Relaxed point defects in SnW2O8 (P2/c)

Each is one defect in a periodic cell, named by the atoms that it adds and removes. Nearby atoms may have rearranged, and its site needn't be the most stable one. Unless it was free, the lattice is the bulk crystal's, which may come from another functional.

One interstitial Sn atom (O64Sn9W16, charge +3, atomic moments summing to 0.9 μB), loosely relaxed in r2SCAN:
89
Lattice="0.0773 5.8191 9.4113 -0.0773 5.8191 -9.4113 -9.8876 5.8191 -0.0049" pbc="T T T"
Sn -1.27 6.791 -7.073
O -0.632 5.219 -5.869
O -2.942 6.726 -5.909
O -5.583 11.042 -5.879
O -7.925 12.538 -5.934
O -7.686 9.239 -5.784
O -2.797 9.368 -5.775
O -5.308 8.117 -5.687
O -0.39 8.141 -5.736
W -1.332 3.919 -4.871
W -6.248 9.762 -4.847
W -3.668 7.69 -4.569
W -8.658 13.486 -4.584
O -7.137 8.044 -3.662
O -2.182 8.161 -3.666
O -9.523 9.287 -3.729
O -4.591 9.342 -3.723
O -2.041 4.881 -3.506
O -4.366 6.417 -3.549
O -7.013 10.709 -3.519
O -9.317 12.219 -3.534
Sn -3.717 4.849 -2.364
Sn -8.669 10.631 -2.358
Sn -3.717 10.675 -2.364
O -5.394 4.88 -1.223
O -0.475 4.91 -1.229
O -8.002 6.399 -1.197
O -3.065 6.414 -1.177
O -0.42 10.707 -1.211
O -5.402 10.8 -1.217
O -3.018 12.225 -1.178
O -0.295 8.043 -1.068
O -5.25 8.161 -1.063
O -8.027 12.195 -1.124
O -5.215 13.89 -1.055
O -0.269 2.337 -0.983
O -2.855 3.517 -1.003
O -7.774 9.333 -0.996
O -2.841 9.342 -1.006
O -7.796 15.106 -1.003
W -3.764 7.689 -0.16
W -8.71 13.53 -0.167
W -8.661 7.667 -0.147
W -3.751 13.476 -0.149
W -6.1 3.919 0.145
W -1.254 3.927 0.063
W -6.055 9.728 0.071
W -1.185 9.762 0.118
O -2.079 2.292 0.988
O -7.043 8.141 1.01
O -2.123 8.115 0.957
O -4.633 9.368 1.045
O -7.025 13.917 0.995
O -9.635 15.056 1.049
O -4.642 3.488 1.061
O -6.8 5.219 1.142
O -9.559 9.399 1.097
O -1.84 5.204 1.152
O -9.393 6.719 1.203
O -4.489 6.726 1.18
O -6.893 11.012 1.215
O -1.849 11.041 1.151
O -4.446 12.458 1.187
O -9.416 12.409 1.26
Sn -6.161 6.791 2.346
Sn -1.297 6.869 2.336
Sn -8.621 10.704 2.338
Sn -6.056 12.687 2.347
O -7.825 12.408 3.419
O -0.461 5.192 3.467
O -2.905 6.638 3.498
O -5.515 11.023 3.53
O -2.711 9.306 3.621
O -7.684 9.4 3.581
O -5.275 8.112 3.694
O -0.329 8.098 3.689
W -1.298 3.91 4.611
W -6.102 9.746 4.619
W -3.603 7.658 4.832
W -8.533 13.529 4.844
O -2.139 8.073 5.739
O -7.085 8.156 5.667
O -9.467 9.334 5.674
O -4.5 9.337 5.685
O -9.214 12.194 5.803
O -1.953 4.977 5.901
O -4.334 6.406 5.861
O -6.878 10.73 5.911
Sn -8.572 10.632 7.037

One interstitial Sn atom (O64Sn9W16, charge +1, atomic moments summing to 0.9 μB), loosely relaxed in r2SCAN:
89
Lattice="0.0773 5.8191 9.4113 -0.0773 5.8191 -9.4113 -9.8876 5.8191 -0.0049" pbc="T T T"
Sn -1.275 6.819 -7.092
O -0.642 5.238 -5.892
O -2.954 6.732 -5.931
O -5.578 11.065 -5.891
O -7.921 12.528 -5.922
O -0.376 8.157 -5.752
O -7.713 9.323 -5.786
O -2.816 9.342 -5.793
O -5.323 8.146 -5.705
W -1.329 3.94 -4.879
W -6.263 9.791 -4.857
W -3.684 7.706 -4.592
W -8.639 13.499 -4.569
O -7.136 8.104 -3.67
O -2.214 8.155 -3.659
O -9.534 9.34 -3.738
O -4.603 9.353 -3.736
O -4.394 6.428 -3.569
O -2.057 4.91 -3.528
O -7.007 10.76 -3.524
O -9.357 12.233 -3.545
Sn -3.728 4.882 -2.379
Sn -8.672 10.662 -2.374
Sn -3.722 10.671 -2.385
O -0.488 4.906 -1.263
O -5.405 10.793 -1.268
O -5.404 4.906 -1.233
O -7.983 6.413 -1.217
O -3.055 6.424 -1.186
O -0.447 10.753 -1.236
O -8.035 12.228 -1.161
O -3.039 12.237 -1.205
O -0.291 2.288 -1.078
O -2.889 3.516 -1.054
O -5.246 8.143 -1.099
O -0.314 8.099 -1.086
O -5.26 13.898 -1.068
O -7.801 9.347 -1.014
O -2.854 9.351 -1.028
O -7.806 15.159 -1.02
W -8.699 7.68 -0.195
W -3.768 7.708 -0.174
W -3.775 13.491 -0.185
W -8.723 13.552 -0.182
W -1.28 3.927 0.029
W -6.055 9.735 0.045
W -6.123 3.941 0.126
W -1.189 9.785 0.101
O -2.106 2.29 0.947
O -2.129 8.147 0.944
O -4.66 3.499 1.036
O -7.068 8.165 0.998
O -9.649 9.315 1.017
O -4.633 9.35 1.03
O -7.043 13.947 0.969
O -9.626 15.142 1.025
O -6.808 5.241 1.136
O -1.871 5.208 1.114
O -6.809 11.05 1.123
O -1.873 11.063 1.131
O -9.408 6.71 1.163
O -4.494 6.738 1.172
O -9.439 12.519 1.223
O -4.429 12.48 1.171
Sn -6.168 6.822 2.337
Sn -1.319 6.873 2.336
Sn -8.636 10.644 2.324
Sn -6.058 12.691 2.325
O -7.816 12.518 3.43
O -0.564 5.225 3.515
O -2.952 6.65 3.493
O -5.507 11.032 3.534
O -7.609 9.315 3.628
O -2.71 9.309 3.615
O -5.264 8.115 3.707
O -0.323 8.132 3.691
W -1.321 3.913 4.612
W -6.098 9.75 4.626
W -3.598 7.671 4.841
W -8.538 13.554 4.832
O -7.084 8.117 5.734
O -2.114 8.082 5.727
O -9.457 9.348 5.661
O -4.491 9.336 5.707
O -9.221 12.227 5.811
O -1.963 4.994 5.916
O -4.338 6.421 5.869
O -6.893 10.734 5.909
Sn -8.593 10.658 7.023

O in place of one W atom (O65Sn8W15, charge +2), loosely relaxed in r2SCAN:
88
Lattice="0.0773 5.8191 9.4113 -0.0773 5.8191 -9.4113 -9.8876 5.8191 -0.0049" pbc="T T T"
Sn -1.332 6.797 -7.027
O -5.606 11.065 -5.925
O -8.05 12.513 -5.934
O -0.658 5.236 -5.823
O -3.004 6.734 -5.845
O -7.757 9.351 -5.772
O -0.478 8.141 -5.707
O -2.857 9.362 -5.734
O -5.366 8.143 -5.646
W -6.304 9.786 -4.869
W -1.359 3.929 -4.847
W -8.704 13.532 -4.567
W -3.703 7.699 -4.486
O -9.573 9.332 -3.704
O -4.657 9.354 -3.667
O -7.182 8.144 -3.628
O -2.236 8.158 -3.606
O -2.083 4.875 -3.462
O -7.032 10.769 -3.524
O -9.414 12.269 -3.533
O -4.357 6.416 -3.413
Sn -3.808 10.801 -2.465
Sn -3.789 4.671 -2.42
Sn -8.726 10.69 -2.417
O -5.421 4.888 -1.269
O -5.519 10.827 -1.262
O -0.471 4.888 -1.215
O -8.043 6.353 -1.155
O -0.57 10.601 -1.222
O -8.014 12.184 -1.175
O -3.114 12.255 -1.189
O -0.291 2.236 -1.073
O -2.961 6.327 -1.081
O -5.242 13.944 -1.056
O -2.86 3.498 -0.98
O -7.787 9.337 -1.023
O -7.792 15.121 -1.013
O -0.304 8.075 -0.948
O -3.15 9.5 -0.927
O -4.242 8.866 -0.309
W -8.733 7.649 -0.15
W -8.671 13.486 -0.149
W -3.78 13.514 -0.122
O -3.458 6.82 0.016
W -6.261 9.875 0.042
W -6.123 3.918 0.111
W -1.151 3.9 0.144
W -1.098 9.701 0.324
O -4.209 6.062 0.707
O -6.851 8.074 0.836
O -2.094 2.293 0.999
O -9.534 9.311 1.008
O -4.583 9.513 0.972
O -7.013 13.942 0.992
O -4.676 3.503 1.054
O -6.751 5.279 1.108
O -9.432 15.314 1.091
O -1.777 5.196 1.178
O -9.42 6.725 1.223
O -1.901 8.231 1.153
O -6.861 11.051 1.166
O -1.863 11.063 1.213
O -4.517 12.525 1.215
O -9.333 12.557 1.254
Sn -6.313 6.804 2.39
Sn -1.15 6.8 2.371
Sn -6.153 12.679 2.408
O -2.932 6.714 3.37
O -5.546 11.049 3.526
O -7.839 12.548 3.524
O -0.563 5.232 3.565
O -5.322 8.132 3.564
O -7.733 9.331 3.594
O -2.751 9.355 3.642
O -0.34 8.131 3.751
W -6.289 9.769 4.533
W -1.307 3.959 4.568
W -3.638 7.698 4.717
W -8.571 13.508 4.882
O -4.604 9.292 5.599
O -7.116 8.1 5.697
O -2.214 8.064 5.709
O -9.518 9.325 5.687
O -4.422 6.457 5.751
O -2.009 4.962 5.912
O -7.003 10.711 5.892
O -9.281 12.233 5.894
Sn -8.693 10.623 7.08

O in place of one W atom (O65Sn8W15, charge -2), loosely relaxed in r2SCAN:
88
Lattice="0.0773 5.8191 9.4113 -0.0773 5.8191 -9.4113 -9.8876 5.8191 -0.0049" pbc="T T T"
Sn -1.29 6.78 -7.098
O -2.962 6.731 -5.937
O -5.555 11.042 -5.878
O -0.653 5.242 -5.819
O -2.783 9.347 -5.788
O -7.746 9.369 -5.754
O -5.366 8.121 -5.715
O -0.403 8.108 -5.736
W -6.266 9.771 -4.853
W -1.343 3.969 -4.779
W -3.675 7.716 -4.587
W -8.61 13.506 -4.617
O -2.203 8.118 -3.68
O -4.578 9.348 -3.738
O -9.534 9.369 -3.678
O -4.391 6.43 -3.577
O -7.15 8.133 -3.65
O -9.299 12.224 -3.588
O -6.969 10.757 -3.502
O -2.088 4.949 -3.431
Sn -3.807 4.899 -2.306
Sn -8.628 10.695 -2.31
Sn -3.672 10.658 -2.348
O -5.49 4.916 -1.213
O -0.476 4.928 -1.224
O -8 6.431 -1.19
O -5.346 10.568 -1.226
O -0.417 10.706 -1.203
O -8.036 12.267 -1.158
O -3.07 12.301 -1.188
O -0.321 2.284 -1.066
O -0.372 8.028 -1.086
O -2.742 9.486 -1.051
O -5.241 13.929 -1.073
O -7.76 15.107 -1.062
O -2.88 3.574 -0.981
O -3.241 6.534 -1.032
O -5.189 7.772 -0.993
O -7.794 9.31 -1.015
O -4.088 7.385 -0.304
W -8.723 7.709 -0.183
W -3.78 13.549 -0.143
W -8.803 13.567 -0.122
W -1.181 3.963 0.142
W -1.304 9.679 0.128
W -6.175 3.924 0.152
W -6.051 9.704 0.22
O -9.503 15.134 0.9
O -2.092 2.326 0.989
O -4.682 3.521 1.044
O -7.036 8.108 0.976
O -9.586 9.364 1.025
O -7.037 13.926 0.991
O -6.822 11.055 1.127
O -6.903 5.178 1.179
O -1.861 5.234 1.172
O -4.452 6.44 1.157
O -9.408 6.747 1.201
O -1.969 8.254 1.154
O -4.705 9.387 1.224
O -1.857 11.059 1.157
O -9.422 12.51 1.23
O -4.477 12.541 1.2
Sn -6.077 6.799 2.273
Sn -1.232 6.846 2.342
Sn -6.172 12.61 2.322
O -0.547 5.245 3.515
O -7.765 6.739 3.455
O -2.884 6.738 3.538
O -5.504 11.062 3.55
O -7.833 12.562 3.504
O -7.656 9.358 3.618
O -5.27 8.126 3.73
O -2.73 9.374 3.717
O -0.345 8.146 3.77
W -1.23 3.951 4.531
W -6.202 9.765 4.557
W -3.612 7.715 4.875
W -8.553 13.538 4.854
O -9.458 9.329 5.646
O -7.081 8.118 5.729
O -4.539 9.362 5.723
O -2.151 8.131 5.807
O -1.95 4.949 5.852
O -4.302 6.413 5.886
O -6.947 10.738 5.896
O -9.239 12.242 5.861
Sn -8.614 10.636 7.075

O in place of one W atom (O65Sn8W15, charge -4), loosely relaxed in r2SCAN:
88
Lattice="0.0773 5.8191 9.4113 -0.0773 5.8191 -9.4113 -9.8876 5.8191 -0.0049" pbc="T T T"
Sn -1.333 6.773 -7.091
O -2.978 6.701 -5.893
O -5.587 11.102 -5.924
O -0.64 5.235 -5.842
O -2.775 9.327 -5.799
O -7.765 9.391 -5.766
O -5.381 8.123 -5.739
O -0.405 8.095 -5.732
W -6.258 9.809 -4.914
W -1.326 3.966 -4.788
W -8.573 13.511 -4.683
W -3.718 7.722 -4.581
O -4.579 9.4 -3.805
O -7.143 8.133 -3.672
O -2.229 8.116 -3.674
O -9.522 9.37 -3.684
O -9.26 12.207 -3.665
O -4.404 6.471 -3.515
O -6.945 10.744 -3.501
O -2.05 4.957 -3.45
Sn -3.754 4.916 -2.255
Sn -3.803 10.613 -2.26
Sn -8.639 10.72 -2.326
O -5.421 8.597 -1.339
O -5.49 4.912 -1.224
O -0.479 4.936 -1.205
O -8.032 6.427 -1.222
O -0.426 10.686 -1.18
O -8.074 12.307 -1.185
O -2.964 12.303 -1.205
O -0.375 2.309 -1.075
O -5.232 13.911 -1.065
O -2.863 3.501 -0.966
O -0.374 8.047 -1.05
O -7.907 9.362 -0.974
O -2.76 9.461 -1.02
O -5.253 11.036 -0.965
O -7.758 15.124 -1.042
O -3.022 6.294 -0.898
O -4.008 6.97 -0.167
W -8.782 7.669 -0.179
W -3.772 13.486 -0.16
W -8.789 13.584 -0.087
W -6.038 9.554 -0.02
W -1.199 3.944 0.139
W -1.324 9.646 0.138
W -6.152 3.954 0.169
O -7.197 8.041 0.909
O -9.502 15.14 0.935
O -2.113 2.307 1.013
O -4.676 3.501 1.047
O -7.04 13.946 0.999
O -4.304 6.188 1.14
O -9.635 9.297 1.053
O -6.773 11.006 1.083
O -6.85 5.239 1.17
O -1.824 5.187 1.242
O -9.489 6.668 1.162
O -1.952 8.232 1.202
O -1.887 11.019 1.177
O -9.406 12.498 1.247
O -5.015 8.912 1.314
O -4.402 12.541 1.259
Sn -5.895 7 2.121
Sn -6.186 12.505 2.232
Sn -1.219 6.813 2.367
O -7.664 6.831 3.394
O -7.813 12.565 3.497
O -0.562 5.244 3.588
O -2.879 6.741 3.568
O -7.634 9.404 3.632
O -5.469 11.068 3.601
O -2.725 9.377 3.722
O -5.247 8.124 3.813
O -0.338 8.139 3.767
W -1.265 3.938 4.589
W -6.181 9.776 4.595
W -8.534 13.531 4.844
W -3.597 7.715 4.916
O -7.087 8.132 5.736
O -9.464 9.324 5.651
O -2.119 8.144 5.821
O -4.505 9.385 5.765
O -2.033 4.9 5.899
O -4.297 6.426 5.915
O -6.943 10.746 5.924
O -9.234 12.235 5.852
Sn -8.628 10.622 7.086

O in place of one W atom (O65Sn8W15, charge -6), loosely relaxed in r2SCAN:
88
Lattice="0.0773 5.8191 9.4113 -0.0773 5.8191 -9.4113 -9.8876 5.8191 -0.0049" pbc="T T T"
Sn -1.294 6.785 -7.082
O -0.622 5.232 -5.857
O -2.949 6.701 -5.889
O -5.475 10.887 -5.89
O -7.965 12.485 -5.869
O -7.781 9.316 -5.781
O -2.795 9.334 -5.78
O -5.389 8.038 -5.718
O -0.427 8.121 -5.705
W -6.287 9.732 -4.876
W -1.321 3.974 -4.791
W -3.717 7.716 -4.583
W -8.619 13.492 -4.621
O -4.599 9.349 -3.751
O -7.177 8.089 -3.657
O -2.235 8.134 -3.661
O -9.531 9.37 -3.713
O -2.01 4.987 -3.471
O -4.398 6.461 -3.526
O -6.985 10.766 -3.535
O -9.371 12.27 -3.521
Sn -3.811 10.639 -2.274
Sn -8.664 10.744 -2.345
Sn -3.722 4.934 -2.243
O -5.492 8.518 -1.329
O -5.467 4.922 -1.223
O -0.495 4.95 -1.202
O -8.03 6.453 -1.217
O -0.437 10.718 -1.163
O -8.091 12.316 -1.16
O -2.97 12.304 -1.181
O -0.39 2.334 -1.059
O -2.802 6.32 -1.103
O -7.951 9.397 -1.063
O -5.319 11.037 -1.067
O -5.224 13.883 -1.067
O -7.774 15.106 -1.061
O -0.384 8.073 -1.034
O -2.764 9.498 -1.024
O -2.866 3.497 -0.945
O -3.793 6.992 -0.304
W -8.75 7.727 -0.178
W -3.77 13.491 -0.13
W -8.796 13.587 -0.071
W -6.003 9.557 -0.025
W -6.144 3.908 0.13
W -1.19 3.94 0.127
W -1.326 9.662 0.144
O -4.105 6.149 0.848
O -7.203 8.157 0.851
O -9.508 15.166 0.944
O -2.111 2.306 1.037
O -7.046 13.902 0.995
O -4.675 3.472 1.059
O -6.915 5.118 1.122
O -9.623 9.319 1.058
O -6.823 11.008 1.07
O -9.463 6.714 1.17
O -1.961 8.251 1.204
O -4.838 9.108 1.219
O -1.879 11.035 1.188
O -1.806 5.171 1.253
O -9.441 12.516 1.26
O -4.415 12.511 1.259
Sn -5.718 6.932 2.032
Sn -6.204 12.457 2.243
Sn -1.268 6.812 2.366
O -7.843 12.512 3.507
O -0.589 5.257 3.597
O -2.921 6.771 3.564
O -5.503 11.036 3.621
O -0.354 8.126 3.747
O -7.653 9.351 3.665
O -2.733 9.397 3.727
O -5.191 8.223 3.93
W -1.28 3.951 4.61
W -6.206 9.745 4.639
W -8.562 13.514 4.83
W -3.603 7.762 4.942
O -9.516 9.379 5.691
O -7.082 8.12 5.762
O -2.088 8.186 5.825
O -4.476 9.428 5.849
O -2.06 4.935 5.901
O -4.297 6.456 5.93
O -9.283 12.245 5.863
O -6.969 10.756 5.957
Sn -8.64 10.651 7.107

O in place of one W atom (O65Sn8W15, charge +1, atomic moments summing to 0.9 μB), loosely relaxed in r2SCAN:
88
Lattice="0.0773 5.8191 9.4113 -0.0773 5.8191 -9.4113 -9.8876 5.8191 -0.0049" pbc="T T T"
Sn -1.326 6.804 -7.039
O -2.991 6.735 -5.853
O -5.583 11.038 -5.907
O -0.65 5.246 -5.817
O -7.761 9.348 -5.775
O -5.362 8.139 -5.656
O -0.439 8.138 -5.731
O -2.824 9.358 -5.745
W -6.305 9.773 -4.867
W -1.357 3.953 -4.82
W -8.631 13.523 -4.64
W -3.686 7.714 -4.5
O -9.573 9.335 -3.703
O -4.638 9.364 -3.68
O -7.187 8.138 -3.637
O -2.215 8.157 -3.617
O -9.346 12.261 -3.596
O -7.025 10.761 -3.521
O -2.095 4.902 -3.445
O -4.374 6.447 -3.434
Sn -3.792 10.819 -2.481
Sn -8.727 10.692 -2.419
Sn -3.799 4.77 -2.343
O -5.503 4.846 -1.274
O -5.509 10.829 -1.284
O -0.481 4.895 -1.221
O -8.046 6.352 -1.159
O -0.551 10.601 -1.241
O -8.023 12.177 -1.175
O -3.093 12.259 -1.203
O -0.289 2.239 -1.077
O -5.248 13.896 -1.076
O -2.868 3.491 -0.978
O -0.319 8.071 -0.958
O -7.784 9.339 -1.042
O -7.804 15.097 -1.015
O -3.157 6.26 -0.896
O -3.119 9.542 -0.949
O -4.203 8.883 -0.343
W -8.731 7.655 -0.153
W -8.693 13.477 -0.151
W -3.793 13.508 -0.138
W -6.24 9.866 0.019
W -6.16 3.911 0.132
W -1.167 3.913 0.145
O -3.677 6.779 0.231
W -1.097 9.707 0.313
O -6.841 8.075 0.804
O -4.539 6.001 0.943
O -4.574 9.518 0.949
O -2.095 2.298 0.999
O -4.708 3.434 1.049
O -9.539 9.318 0.995
O -7.035 13.904 0.984
O -9.428 15.307 1.076
O -6.889 5.181 1.165
O -1.798 5.188 1.199
O -9.416 6.732 1.221
O -1.898 8.268 1.155
O -6.848 11.028 1.159
O -1.852 11.073 1.207
O -4.508 12.492 1.202
O -9.358 12.549 1.253
Sn -6.132 6.767 2.28
Sn -1.181 6.815 2.36
Sn -6.14 12.67 2.389
O -7.831 6.743 3.414
O -2.925 6.745 3.405
O -5.523 11.059 3.521
O -7.83 12.547 3.511
O -0.557 5.246 3.556
O -5.283 8.149 3.565
O -7.699 9.354 3.583
O -2.743 9.379 3.658
O -0.345 8.139 3.752
W -6.253 9.772 4.531
W -1.271 3.959 4.561
W -3.626 7.743 4.749
W -8.574 13.507 4.862
O -4.571 9.341 5.63
O -7.077 8.111 5.678
O -2.185 8.09 5.725
O -9.481 9.319 5.656
O -4.413 6.485 5.76
O -1.992 4.966 5.891
O -6.991 10.718 5.879
O -9.271 12.227 5.878
Sn -8.676 10.61 7.068

O in place of one W atom (O65Sn8W15, charge -1, atomic moments summing to 0.8 μB), loosely relaxed in r2SCAN:
88
Lattice="0.0773 5.8191 9.4113 -0.0773 5.8191 -9.4113 -9.8876 5.8191 -0.0049" pbc="T T T"
Sn -1.285 6.79 -7.098
O -2.96 6.736 -5.95
O -5.582 11.019 -5.852
O -7.868 12.556 -5.932
O -0.661 5.232 -5.849
O -7.772 9.338 -5.762
O -2.79 9.357 -5.785
O -5.375 8.11 -5.72
O -0.41 8.115 -5.716
W -6.296 9.738 -4.855
W -1.348 3.968 -4.793
W -3.681 7.712 -4.598
W -8.627 13.51 -4.591
O -2.215 8.119 -3.678
O -9.552 9.346 -3.693
O -4.597 9.338 -3.743
O -4.403 6.417 -3.612
O -7.175 8.11 -3.649
O -9.309 12.217 -3.572
O -2.08 4.956 -3.454
O -6.989 10.735 -3.503
Sn -3.75 10.711 -2.414
Sn -3.798 4.903 -2.321
Sn -8.647 10.645 -2.338
O -5.478 4.916 -1.2
O -0.467 4.925 -1.225
O -7.995 6.427 -1.19
O -5.373 10.575 -1.24
O -8.02 12.226 -1.177
O -3.087 12.294 -1.208
O -0.319 2.282 -1.065
O -3.193 6.545 -1.145
O -5.12 7.775 -1.121
O -2.781 9.532 -1.095
O -0.353 10.707 -1.105
O -5.25 13.935 -1.056
O -2.878 3.577 -0.982
O -0.326 8.095 -1.017
O -7.797 9.298 -1.017
O -7.792 15.127 -0.994
O -4.055 7.378 -0.468
W -8.721 7.705 -0.184
W -8.72 13.522 -0.149
W -3.777 13.545 -0.148
W -1.179 3.961 0.138
W -1.401 9.707 0.062
W -6.145 3.935 0.176
W -6.057 9.701 0.209
O -2.09 2.326 0.985
O -7.003 8.082 0.954
O -9.585 9.36 1.024
O -7.02 13.911 0.987
O -9.442 15.217 1.02
O -4.66 3.522 1.064
O -6.822 11.04 1.134
O -1.885 11.071 1.122
O -6.901 5.174 1.196
O -1.839 5.258 1.158
O -9.408 6.742 1.203
O -1.832 8.312 1.191
O -4.675 9.369 1.156
O -4.476 12.536 1.191
O -9.394 12.586 1.249
O -4.403 6.42 1.373
Sn -6.11 6.79 2.322
Sn -6.162 12.589 2.333
Sn -1.217 6.818 2.365
O -0.539 5.231 3.529
O -2.869 6.747 3.542
O -5.506 11.044 3.549
O -7.835 12.533 3.506
O -7.678 9.356 3.645
O -5.289 8.142 3.742
O -2.746 9.377 3.706
O -0.348 8.135 3.758
W -1.246 3.947 4.549
W -6.213 9.762 4.57
W -8.57 13.509 4.846
W -3.612 7.745 4.856
O -9.479 9.333 5.688
O -4.544 9.368 5.725
O -7.098 8.124 5.757
O -2.153 8.145 5.799
O -1.972 4.951 5.87
O -4.349 6.452 5.857
O -6.939 10.742 5.92
O -9.264 12.225 5.871
Sn -8.602 10.643 7.074

O in place of one W atom (O65Sn8W15, charge -3, atomic moments summing to 0.9 μB), loosely relaxed in r2SCAN:
88
Lattice="0.0773 5.8191 9.4113 -0.0773 5.8191 -9.4113 -9.8876 5.8191 -0.0049" pbc="T T T"
Sn -1.349 6.782 -7.08
O -2.991 6.712 -5.885
O -5.559 11.112 -5.946
O -0.658 5.247 -5.823
O -2.79 9.338 -5.789
O -7.743 9.403 -5.773
O -5.375 8.123 -5.722
O -0.418 8.099 -5.728
W -6.241 9.818 -4.92
W -1.331 3.969 -4.78
W -3.721 7.72 -4.561
W -8.597 13.511 -4.65
O -4.58 9.387 -3.767
O -7.136 8.149 -3.67
O -2.227 8.133 -3.675
O -9.519 9.384 -3.685
O -9.283 12.218 -3.624
O -4.376 6.452 -3.482
O -6.94 10.753 -3.517
O -2.067 4.95 -3.424
Sn -3.769 4.86 -2.295
Sn -3.73 10.636 -2.279
Sn -8.619 10.719 -2.321
O -5.504 8.381 -1.253
O -5.457 4.916 -1.225
O -0.459 4.96 -1.197
O -8.048 6.43 -1.211
O -0.442 10.702 -1.191
O -8.029 12.308 -1.189
O -2.983 12.324 -1.195
O -0.39 2.34 -1.065
O -0.364 8.038 -1.076
O -5.233 13.934 -1.055
O -2.865 3.549 -0.969
O -7.898 9.352 -0.972
O -2.759 9.434 -1.018
O -5.239 10.896 -1.02
O -7.761 15.143 -1.045
O -3.079 6.372 -0.932
W -8.801 7.668 -0.171
O -3.891 7.011 -0.059
W -3.764 13.516 -0.142
W -8.784 13.584 -0.121
W -6.038 9.487 -0.017
W -1.18 3.962 0.139
W -1.318 9.669 0.144
W -6.147 3.935 0.159
O -7.253 8.032 0.946
O -9.504 15.145 0.911
O -2.118 2.334 1.017
O -4.306 6.191 0.958
O -7.032 13.965 1
O -4.668 3.517 1.053
O -9.632 9.318 1.066
O -6.739 10.975 1.104
O -1.828 5.232 1.21
O -6.769 5.277 1.156
O -9.517 6.671 1.164
O -1.949 8.236 1.188
O -1.904 11.029 1.185
O -9.391 12.514 1.231
O -4.416 12.551 1.241
O -5.028 8.786 1.337
Sn -5.982 7.008 2.186
Sn -6.197 12.488 2.229
Sn -1.181 6.835 2.365
O -7.716 6.793 3.426
O -2.889 6.752 3.509
O -7.814 12.578 3.498
O -0.556 5.248 3.564
O -7.638 9.377 3.632
O -5.472 11.061 3.614
O -2.727 9.382 3.725
O -5.267 8.1 3.83
O -0.33 8.163 3.763
W -1.261 3.944 4.567
W -6.195 9.769 4.599
W -8.526 13.549 4.846
W -3.589 7.703 4.89
O -9.47 9.335 5.647
O -7.099 8.131 5.748
O -4.516 9.35 5.749
O -2.114 8.129 5.802
O -9.234 12.253 5.847
O -1.999 4.926 5.885
O -4.274 6.411 5.894
O -6.949 10.748 5.925
Sn -8.639 10.639 7.076

O in place of one W atom (O65Sn8W15, charge -5, atomic moments summing to 0.9 μB), loosely relaxed in r2SCAN:
88
Lattice="0.0773 5.8191 9.4113 -0.0773 5.8191 -9.4113 -9.8876 5.8191 -0.0049" pbc="T T T"
Sn -1.319 6.777 -7.086
O -2.968 6.7 -5.891
O -5.535 11.019 -5.909
O -0.633 5.232 -5.849
O -2.78 9.329 -5.792
O -7.772 9.361 -5.775
O -5.383 8.091 -5.73
O -0.415 8.104 -5.72
W -6.27 9.781 -4.899
W -1.326 3.969 -4.789
W -8.59 13.499 -4.659
W -3.718 7.722 -4.582
O -4.585 9.382 -3.782
O -7.159 8.117 -3.665
O -2.232 8.125 -3.668
O -9.527 9.368 -3.697
O -9.304 12.231 -3.599
O -2.032 4.972 -3.458
O -4.404 6.469 -3.522
O -6.962 10.756 -3.514
Sn -3.741 4.923 -2.255
Sn -3.799 10.63 -2.272
Sn -8.65 10.73 -2.333
O -5.466 8.555 -1.341
O -5.478 4.914 -1.222
O -0.489 4.944 -1.204
O -8.03 6.436 -1.221
O -0.433 10.696 -1.177
O -8.081 12.312 -1.17
O -2.965 12.303 -1.196
O -0.38 2.32 -1.071
O -5.229 13.899 -1.063
O -2.862 3.494 -0.96
O -2.943 6.294 -0.973
O -0.38 8.056 -1.042
O -7.928 9.381 -1.006
O -2.766 9.477 -1.023
O -5.274 11.03 -1.01
O -7.766 15.118 -1.049
O -3.944 6.966 -0.212
W -8.77 7.69 -0.178
W -3.769 13.489 -0.148
W -8.792 13.588 -0.079
W -6.026 9.553 -0.028
W -1.196 3.941 0.133
W -1.326 9.653 0.139
W -6.145 3.931 0.154
O -7.2 8.083 0.888
O -9.505 15.155 0.936
O -2.112 2.306 1.023
O -4.188 6.205 1.046
O -7.042 13.929 1.001
O -4.668 3.491 1.052
O -6.862 5.2 1.147
O -9.631 9.303 1.053
O -6.791 11.008 1.077
O -1.815 5.178 1.249
O -9.481 6.685 1.165
O -1.956 8.242 1.202
O -1.886 11.026 1.179
O -4.946 8.98 1.271
O -9.423 12.51 1.255
O -4.406 12.529 1.259
Sn -5.832 6.981 2.084
Sn -6.192 12.483 2.24
Sn -1.243 6.813 2.366
O -7.765 6.76 3.446
O -7.823 12.543 3.502
O -0.569 5.248 3.589
O -2.893 6.751 3.57
O -7.642 9.378 3.644
O -5.481 11.05 3.609
O -2.73 9.386 3.723
O -0.345 8.134 3.757
O -5.222 8.16 3.855
W -1.267 3.942 4.596
W -6.192 9.757 4.615
W -8.546 13.526 4.838
W -3.602 7.735 4.926
O -7.076 8.128 5.743
O -9.487 9.347 5.668
O -2.106 8.164 5.822
O -4.492 9.405 5.801
O -2.041 4.918 5.896
O -4.302 6.442 5.924
O -6.952 10.751 5.937
O -9.255 12.24 5.856
Sn -8.632 10.633 7.092
